Relaxed structures: amorphous Al31P25Si25B19 oxide

A learned potential made each cell by melting and quenching, and DFT then relaxed it at 0 K.

A cell of the glass, with its volume free (Al11B6O66P9Si9), relaxed in r2SCAN+rVV10:
101
Lattice="11.138 0 0 0 11.138 0 0 0 11.138" pbc="T T T"
O 7.559 0.438 0.064
O 7.514 8.676 0.194
O 10.051 0.173 0.325
O 4.086 9.454 0.473
B 4.749 3.129 0.655
Si 5.682 5.721 0.671
O 4.935 7.152 0.946
P 8.706 0.38 1.035
O 4.722 4.497 0.954
O 0.476 6.512 0.956
O 3.715 2.432 1.173
Si 2.742 1.152 1.324
O 8.801 1.639 1.822
O 6.935 5.705 1.757
Si 7.299 9.162 1.778
O 1.312 1.763 1.859
O 8.491 10.28 1.962
O 1.217 4.421 2.09
O 5.891 9.623 2.235
O 3.354 0.1 2.348
P 0.575 5.821 2.296
O 2.812 8.364 2.401
Al 4.062 9.64 2.383
O 7.831 7.855 2.648
Si 0.922 2.976 2.817
O 10.342 5.631 2.916
P 7.122 6.537 3.047
O 1.506 6.587 3.233
B 1.861 7.998 3.25
O 10.554 2.965 3.325
Al 9.116 2.046 3.473
O 5.71 6.826 3.558
O 7.447 2.18 4.001
O 1.936 2.91 4.129
O 7.925 5.789 4.051
O 1.177 8.774 4.098
O 9.626 0.57 4.275
O 4.362 9.139 4.292
Al 9.607 5.497 4.535
Si 5.041 7.685 4.821
O 0.904 0.914 4.88
O 6.033 0.276 4.989
O 5.231 2.651 4.956
P 6.472 1.747 5.062
B 1.812 1.957 5.072
O 10.377 6.849 5.295
P 10.624 0.532 5.406
O 9.427 4.015 5.476
O 4.021 6.693 5.526
Al 5.345 9.933 5.616
O 6.22 8.405 5.673
Al 0.833 9.108 5.712
O 10.663 10.279 5.981
O 2.566 2.012 6.222
O 10.256 1.603 6.437
O 7.171 1.917 6.441
Al 4.21 2.722 6.365
O 2.143 10.067 6.362
B 10.705 6.904 6.596
Si 10.156 3.269 6.693
O 0.515 3.805 6.846
O 0.643 7.806 6.93
O 3.513 4.162 7.087
Al 3.85 5.941 7.093
O 4.442 9.847 7.153
O 10.081 6.227 7.541
B 6.404 1.709 7.65
O 5.068 1.855 7.561
Al 1.977 3.316 7.558
P 2.981 9.876 7.607
O 2.36 6.327 7.855
O 5.401 6.295 7.856
O 9.358 3.148 8.102
B 1.568 7.402 8.144
O 2.437 8.671 8.392
O 2.881 11.087 8.543
O 7.079 1.383 8.728
O 1.835 2.305 8.939
O 7.436 7.905 9.003
Si 6.04 6.946 9.133
O 8.444 5.209 9.177
O 0.361 0.043 9.319
Al 10.206 6.144 9.26
O 0.643 7.157 9.294
P 9.194 3.935 9.446
Si 1.83 0.802 9.48
O 9.255 9.579 9.69
O 4.985 8.061 9.763
O 10.586 4.466 9.879
P 8.419 8.334 10.123
Al 7.111 1.926 10.34
O 6.248 5.858 10.322
O 8.544 2.973 10.425
Si 10.675 10.263 10.361
O 9.39 7.245 10.462
O 2.836 7.385 10.822
Al 1.124 7.643 10.925
O 2.348 0.61 10.98
O 5.743 2.626 11.057
P 4.15 8.076 11.073
O 0.411 9.198 11.125

A cell of the glass, with its volume free (Al11B7O65P8Si9), relaxed in r2SCAN+rVV10:
100
Lattice="11.0193 0 0 0 11.0193 0 0 0 11.0193" pbc="T T T"
Al 9.603 3.975 0.122
O 3.654 2.085 0.222
O 5.796 0.041 0.364
Al 5.03 3.186 0.412
P 2.276 1.733 0.754
Si 5.152 9.616 0.752
B 6.612 0.976 0.88
O 3.547 10.017 0.974
O 6.326 2.271 1.054
O 9.427 2.543 1.117
O 10.561 5.027 1.066
O 0.392 7.489 1.098
O 7.905 0.536 1.229
Al 2.482 4.591 1.173
O 1.662 3.039 1.259
O 4.294 4.434 1.575
O 2.372 0.799 2.005
P 8.885 1.47 1.982
Si 0.111 6.136 2.015
B 3.234 10.711 2.099
O 5.661 9.147 2.229
O 10.075 0.455 2.259
O 1.688 5.646 2.422
B 4.842 5.282 2.64
O 4.038 6.369 2.954
O 9.624 9.036 2.95
O 8.291 1.989 3.271
O 5.975 5.001 3.274
O 3.735 10.474 3.332
O 10.468 6.478 3.38
P 10.102 10.38 3.454
Si 5.268 9.885 3.657
Si 2.659 6.073 3.769
O 0.554 10.395 3.837
O 6.324 0.059 3.869
Al 9.327 7.585 4.041
O 7.848 6.707 4.092
O 2.896 4.612 4.422
Al 7.673 0.872 4.518
O 9.127 10.903 4.48
Si 6.808 5.591 4.64
O 2.802 1.685 4.684
Al 1.572 0.471 4.804
O 2.003 7.118 4.75
O 5.124 8.965 4.94
O 0.246 1.544 5.283
O 7.405 4.306 5.379
O 9.878 8.32 5.547
B 3.726 1.924 5.621
O 5.822 6.354 5.678
O 4.723 1.043 5.935
O 9.711 3.343 5.987
Si 2.695 4.272 6.005
Al 6.034 8.013 6.047
O 7.26 1.665 6.092
O 1.12 3.755 6.101
O 2.153 10.517 6.115
P 0.024 2.706 6.199
O 7.585 8.779 6.214
O 3.708 3.085 6.386
Al 1.811 6.939 6.512
Al 8.042 3.329 6.662
P 9.038 9.021 6.659
O 2.817 5.57 6.888
Si 5.945 1.154 6.975
O 9.41 10.393 7.017
O 0.305 6.553 7.27
O 2.389 8.373 7.316
P 2.403 9.868 7.442
O 6.112 10.681 7.591
O 0.144 2.159 7.686
O 5.331 8.442 7.722
B 5.095 9.806 7.768
O 9.242 8.113 7.944
O 3.817 10.296 7.972
O 6.946 4.14 8.101
O 5.687 2.151 8.204
O 8.708 2.409 8.165
O 9.068 5.525 8.236
Si 10.098 6.774 8.219
O 1.438 10.396 8.467
P 10.033 2.164 8.817
B 5.949 3.368 8.752
Si 7.702 5.282 9.124
O 6.795 6.566 9.196
Al 5.358 7.48 9.291
O 10.113 0.805 9.483
O 3.912 6.583 9.451
O 10.461 3.273 9.764
O 10.574 7.006 9.821
Al 0.513 10.878 9.828
O 5.41 3.825 9.881
B 2.767 6.506 10.085
O 1.939 7.708 10.13
O 8.136 4.631 10.519
P 0.502 7.897 10.643
O 5.366 8.622 10.576
O 0.125 9.357 10.591
O 1.443 1.019 10.747
O 2.279 5.431 10.741

A cell of the glass, with its volume free (Al10B7O64P9Si8), relaxed in r2SCAN+rVV10:
98
Lattice="10.825 0 0 0 10.825 0 0 0 10.825" pbc="T T T"
O 3.773 3.38 0.118
O 5.369 10.096 0.332
O 1.625 8.439 0.532
O 7.418 3.486 0.839
Al 0.609 4.377 0.844
Al 0.132 7.51 0.762
O 4.042 7.867 1.032
O 0.536 5.954 1.29
O 8.298 6.609 1.329
B 5.407 0.044 1.469
O 4.895 1.266 1.524
O 10.288 3.19 1.495
O 1.936 3.292 1.451
P 2.71 8.396 1.577
Al 3.729 2.489 1.886
O 9.983 8.263 2.033
Al 8.608 3.255 2.091
O 3.03 9.825 2.052
Al 0.821 2.228 2.458
P 8.88 7.319 2.53
O 5.987 10.247 2.608
O 2.462 1.389 2.735
O 8.3 1.678 2.834
O 2.22 7.57 2.753
O 10.638 0.807 2.88
O 4.277 3.482 3.169
O 7.806 8.058 3.316
O 8.415 4.306 3.415
Si 2.886 10.795 3.363
O 9.533 6.378 3.591
P 9.338 0.951 3.66
B 5.461 10.229 3.849
O 0.714 3.131 3.993
O 3.078 5.599 4.133
O 4.288 0.033 4.161
B 9.023 5.206 4.171
O 8.818 10.475 4.173
Si 2.616 7.125 4.316
O 1.775 10.139 4.304
Si 4.047 4.364 4.448
O 3.836 8.087 4.681
Al 7.861 9.135 4.67
O 6.112 9.49 4.864
O 9.682 1.801 4.971
O 5.457 4.84 5.104
P 0.298 2.488 5.318
O 1.364 7.255 5.293
B 1.159 10.683 5.403
O 1.231 1.245 5.542
O 9.204 5.081 5.517
O 3.257 3.556 5.709
Al 5 8.422 5.897
O 8.391 8.533 6.171
O 0.612 9.901 6.311
O 0.237 3.341 6.493
Si 5.728 5.385 6.615
Al 1.075 8.273 6.637
O 5.384 6.936 6.693
Si 8.763 4.679 6.998
O 7.219 5.157 7.146
O 4.513 9.561 7.126
P 3.342 3.7 7.243
O 8.64 3.101 7.449
O 4.762 4.313 7.526
O 6.93 1.215 7.55
O 10.474 7.846 7.691
O 2.463 8.284 7.702
Si 8.907 8.659 7.664
O 2.326 4.697 7.792
O 3.114 2.351 7.889
O 9.27 10.22 7.998
O 9.748 5.381 8.07
P 3.51 9.256 8.228
P 7.792 2.118 8.284
O 0.326 0.973 8.462
O 8.052 7.892 8.736
O 2.868 10.523 8.721
Al 2.042 1.216 8.811
Si 10.552 6.562 8.779
P 9.947 0.278 9.104
O 1.24 6.25 9.149
B 2.14 5.153 9.202
O 8.838 1.463 9.278
O 6.929 3.041 9.289
O 4.243 8.551 9.383
O 3.446 5.443 9.783
O 7.911 5.27 9.951
O 1.498 4.061 10.085
O 9.915 7.153 10.169
Al 7.986 7.051 10.336
P 7.009 4.162 10.384
B 4.241 4.555 10.389
O 10.151 10.404 10.374
O 2.119 1.729 10.453
O 5.603 4.767 10.494
O 6.388 7.639 10.72
B 2.315 3.029 10.781
Si 5.132 8.55 10.76

A cell of the glass, with its volume free (Al11B6O66P9Si9), relaxed in r2SCAN+rVV10:
101
Lattice="11.2854 0 0 0 11.2854 0 0 0 11.2854" pbc="T T T"
Al 9.905 6.622 0.288
Si 0.662 8.868 0.297
P 10.383 2.526 0.431
O 8.071 9.556 0.593
O 10.391 8.325 0.719
B 4.322 8.571 0.812
O 0.826 10.364 0.796
Si 6.583 10.19 0.862
O 11.21 1.396 0.988
O 5.616 8.951 1.061
O 4.893 1.295 1.347
O 1.469 7.834 1.278
O 9.798 3.296 1.61
O 9.629 5.876 1.782
O 3.86 7.676 1.794
Si 0.15 0.038 1.931
Al 9.295 9.239 1.916
O 6.66 11.084 2.238
O 9.978 10.75 2.257
P 2.485 7.887 2.482
P 5.836 1.09 2.594
Si 10.136 4.601 2.577
O 6.748 2.295 2.81
O 0.358 4.624 3.024
O 1.077 0.22 3.191
O 8.558 8.353 3.158
O 2.491 9.225 3.157
O 2.222 6.693 3.344
O 9.172 4.28 3.847
O 5.125 0.982 3.911
Al 1.157 5.596 4.222
Al 5.952 2.704 4.447
O 4.382 3.508 4.448
Al 1.458 10.246 4.367
O 6.828 4.242 4.621
O 0.342 8.971 4.624
Si 8.258 7.947 4.673
O 8.049 6.313 4.764
P 8.177 4.807 4.889
O 2.199 4.503 5.1
O 6.861 8.662 5.136
O 0.059 6.444 5.245
O 2.561 2.008 5.27
P 3.181 3.383 5.362
Si 11.041 7.966 5.729
O 9.408 8.247 5.734
O 2.763 10.409 5.671
O 0.571 0.19 5.847
O 3.375 7.752 5.966
O 6.592 2.136 6.08
O 8.747 4.375 6.238
B 6.153 8.68 6.284
Al 2.335 0.781 6.508
O 5.117 9.516 6.543
O 4.526 5.736 6.631
B 3.466 6.575 6.641
Si 3.491 9.268 6.615
O 3.659 3.494 6.845
O 10.026 1.678 6.855
P 11.233 0.758 7.142
O 0.243 8.266 7.231
O 6.569 7.763 7.279
Al 9.382 3.207 7.359
B 4.483 4.536 7.434
P 6.419 2.589 7.502
O 2.372 6.239 7.48
O 3.628 0.692 7.667
O 1.131 1.555 7.692
O 5.844 3.99 7.658
O 2.825 9.313 8.075
O 10.844 10.93 8.1
O 5.722 1.524 8.332
O 7.826 2.71 8.265
B 4.372 1.11 8.643
O 10.231 3.969 8.622
Al 11.142 9.239 8.583
O 3.925 4.812 8.801
P 6.086 7.68 8.751
P 2.598 5.572 8.867
O 4.613 7.688 8.891
O 1.473 4.547 9.079
O 6.661 6.308 9.244
O 9.687 8.97 9.411
O 6.752 8.808 9.529
Al 2.947 8.392 9.562
Si 11.248 4.517 9.704
O 2.536 6.64 9.918
O 4.142 1.166 10.006
O 1.045 8.812 9.999
Al 7.846 3.026 10.136
B 7.663 5.963 10.143
Al 8.318 8.743 10.283
O 8.042 4.717 10.371
O 10.9 5.907 10.39
O 9.225 2.12 10.813
O 6.36 2.525 10.792
O 8.323 7.004 10.804
O 0.088 3.395 10.927
O 6.244 11.184 10.937
Si 5.393 1.293 11.038
O 3.597 8.996 11.071

A cell of the glass, with its volume free (Al11B7O65P8Si9), relaxed in r2SCAN+rVV10:
100
Lattice="11.054 0 0 0 11.054 0 0 0 11.054" pbc="T T T"
O 2.27 4.115 0.001
O 6.522 0 0.157
O 9.162 6.301 0.226
P 5.74 7.754 0.233
P 7.462 9.947 0.246
O 4.536 3.497 0.327
B 3.224 3.27 0.446
B 1.003 4.389 0.497
Al 10.406 10.479 0.597
Al 3.485 9.662 0.92
O 2.746 2.066 1.043
O 4.899 8.682 1.071
O 6.536 6.851 1.182
Al 7.956 5.809 1.319
O 2.188 8.492 1.256
O 10.758 0.942 1.387
O 7.559 4.121 1.563
O 7.69 9.302 1.609
O 0.784 4.482 1.82
O 11.003 9.428 1.949
O 3.345 10.909 2.139
P 2.846 1.259 2.338
P 1.071 8.48 2.293
O 0.483 7.109 2.496
B 0.1 0.946 2.657
Al 7.656 8.135 2.846
O 8.5 2.289 2.925
O 6.076 2.617 2.908
P 7.432 3.378 2.885
O 8.353 6.477 2.923
O 1.477 1.215 3.022
B 4.799 2.992 3.239
Al 0.907 5.549 3.171
O 3.869 1.953 3.255
O 4.495 4.246 3.596
O 6.092 8.318 3.594
O 1.75 8.946 3.639
O 10.345 0.691 3.719
O 8.79 8.958 3.884
O 2.43 5.946 3.959
O 7.546 4.301 4.077
Si 8.906 1.267 4.203
O 7.676 0.282 4.427
O 10.641 5.203 4.36
Al 8.7 5.614 4.521
O 2.211 3.5 4.633
Si 3.25 4.721 4.583
O 3.901 8.373 4.584
B 2.582 8.755 4.715
P 5.413 8.41 4.925
P 9.073 8.511 5.286
O 10.628 8.522 5.356
O 9.135 2.123 5.503
O 8.638 7.08 5.514
B 10.503 4.583 5.602
O 5.906 7.13 5.66
O 5.731 9.661 5.715
O 2.096 9.012 5.953
Al 7.199 10.672 5.951
O 1.12 1.113 6.11
Al 1.662 2.733 6.072
O 9.231 4.675 6.064
O 3.933 4.988 6.059
O 8.444 9.431 6.32
O 0.207 3.756 6.379
Si 0.595 8.893 6.541
O 5.529 3.023 6.788
Al 9.585 2.888 6.956
B 5.939 6.698 7.006
O 7.027 0.818 7.168
Si 4.17 3.822 7.203
O 2.86 2.95 7.306
O 0.005 10.126 7.34
O 6.949 5.823 7.376
O 0.617 7.478 7.419
Si 0.494 0.649 7.515
Si 6.587 2.211 7.757
O 7.951 3.316 7.849
O 4.96 7.156 7.777
O 10.386 1.675 7.964
Si 7.751 4.91 8.471
O 1.738 0.441 8.566
O 4.46 4.556 8.692
O 9.273 5.408 8.799
P 1.276 7.416 8.821
O 2.354 6.361 8.89
Al 4.11 6.289 8.975
O 1.947 8.766 9.004
O 5.962 2.231 9.215
Si 1.859 10.341 9.674
O 6.909 4.777 9.842
O 0.125 7.089 9.783
Al 5.53 3.692 9.989
Si 10.133 5.81 10.135
O 4.842 6.883 10.434
O 6.776 8.61 10.466
O 0.511 10.219 10.461
O 3.228 10.417 10.47
O 0.048 4.609 10.574
O 8.893 10.146 10.78

A cell of the glass, with its volume free (Al10B7O64P9Si8), relaxed in r2SCAN+rVV10:
98
Lattice="11.2235 0 0 0 11.2235 0 0 0 11.2235" pbc="T T T"
P 1.515 7.587 0.192
P 8.987 4.614 0.534
O 4.468 4.652 0.552
O 6.395 11.087 0.831
O 9.483 8.362 1.04
O 7.549 4.326 1.101
O 2.507 0.701 1.157
O 10.086 4.386 1.451
O 1.563 7.756 1.708
B 5.698 0.098 2.007
P 4.105 4.4 2.025
O 7.37 8.965 2.165
O 5.081 1.224 2.289
O 3.245 3.2 2.265
P 8.936 8.966 2.292
Al 3.367 1.46 2.421
O 9.438 10.38 2.446
O 3.363 5.603 2.535
O 5.471 4.197 2.743
Si 7.064 4.548 2.661
O 7.312 6.066 3.02
Al 2.305 6.896 3.029
O 5.595 10.281 2.982
B 6.372 9.219 3.083
O 7.899 3.574 3.63
O 3.538 7.944 3.641
O 9.157 8.125 3.554
O 9.87 1.805 3.68
Al 10.084 0.107 3.767
O 2.754 0.925 3.963
O 0.539 10.927 3.977
O 10.396 4.463 4.069
O 1.015 6.203 4.051
Si 9.339 3.182 4.247
Al 7.816 7.165 4.205
O 6.228 8.284 4.157
Si 4.646 7.748 4.75
P 1.678 0.29 4.808
P 0.242 5.216 4.901
O 5.006 6.182 5.013
O 9.08 10.62 5.065
O 1.173 4.228 5.556
O 2.27 10.322 5.585
O 8.329 6.56 5.715
O 1.091 1.323 5.758
O 9.142 3.098 5.868
O 10.672 6.008 5.983
O 4.586 4.071 6.066
B 4.971 5.346 6.109
O 4.173 8.528 6.051
B 9.349 6.116 6.455
P 8.797 10.828 6.53
Al 1.38 2.82 6.644
Si 3.358 9.79 6.718
O 7.335 11.118 6.761
O 9.671 0.772 7.02
O 4.434 10.953 6.971
B 4.256 3.108 7.079
Si 9.723 2.402 7.202
O 2.969 2.773 7.218
O 5.368 5.981 7.287
O 9.252 9.553 7.312
O 11.157 2.883 7.631
Al 5.945 10.608 7.703
O 5.265 2.557 7.808
O 9.15 5.702 7.754
O 6.007 8.908 7.979
O 2.542 9.279 7.988
O 8.548 2.634 8.326
B 4.786 5.824 8.477
B 8.055 5.896 8.539
O 11.139 10.209 8.727
O 3.887 4.951 8.943
O 7.58 7.096 8.883
P 9.73 9.7 8.914
O 7.389 4.757 9.036
Si 6.274 7.98 9.219
O 5.95 0.124 9.348
Al 1.561 9.948 9.254
Al 5.317 1.864 9.383
O 9.823 8.254 9.415
P 7.897 3.364 9.479
O 5.135 6.768 9.53
O 8.726 10.548 9.567
O 2.06 0.272 9.758
O 6.762 2.625 10.081
O 4.072 1.795 10.528
O 9.029 3.564 10.524
Al 3.923 5.693 10.526
O 6.304 8.9 10.55
O 1.469 8.91 10.694
Si 5.728 10.424 10.74
Si 3.12 0.536 10.911
Al 9.896 7.369 10.901
O 8.881 5.956 11.02
O 2.747 6.797 10.991
O 4.131 10.399 10.955
O 0.285 6.759 11.054
